Relaxed crystal structures

BiZnVO5 (P21/c), relaxed in r2SCAN+U:
{"group": "P2_1/c", "cell": {"a": 5.265, "b": 11.695, "c": 7.869, "beta": 112.76}, "sites": [["Bi", "4e", 0.0694, 0.0946, 0.1823], ["Zn", "4e", 0.4506, 0.0824, 0.8287], ["V", "4e", 0.1831, 0.6493, 0.9694], ["O", "4e", 0.1592, 0.1729, 0.6361], ["O", "4e", 0.2479, 0.5756, 0.1706], ["O", "4e", 0.2368, 0.0247, 0.9823], ["O", "4e", 0.2936, 0.5691, 0.8252], ["O", "4e", 0.3193, 0.715, 0.5099]]}

Rb5V3O10 (P41212), relaxed in r2SCAN+U:
{"group": "P4_12_12", "cell": {"a": 8.411, "c": 19.511}, "sites": [["Rb", "4a", 0.2423, 0.2423, 0], ["Rb", "8b", 0.0036, 0.0254, 0.6107], ["Rb", "8b", 0.0127, 0.4769, 0.3654], ["V", "4a", 0.6849, 0.6849, 0], ["V", "8b", 0.2309, 0.2333, 0.7685], ["O", "8b", 0.0233, 0.216, 0.257], ["O", "8b", 0.0723, 0.3307, 0.7378], ["O", "8b", 0.0962, 0.8043, 0.5113], ["O", "8b", 0.2324, 0.2445, 0.4295], ["O", "8b", 0.2306, 0.2453, 0.855]]}
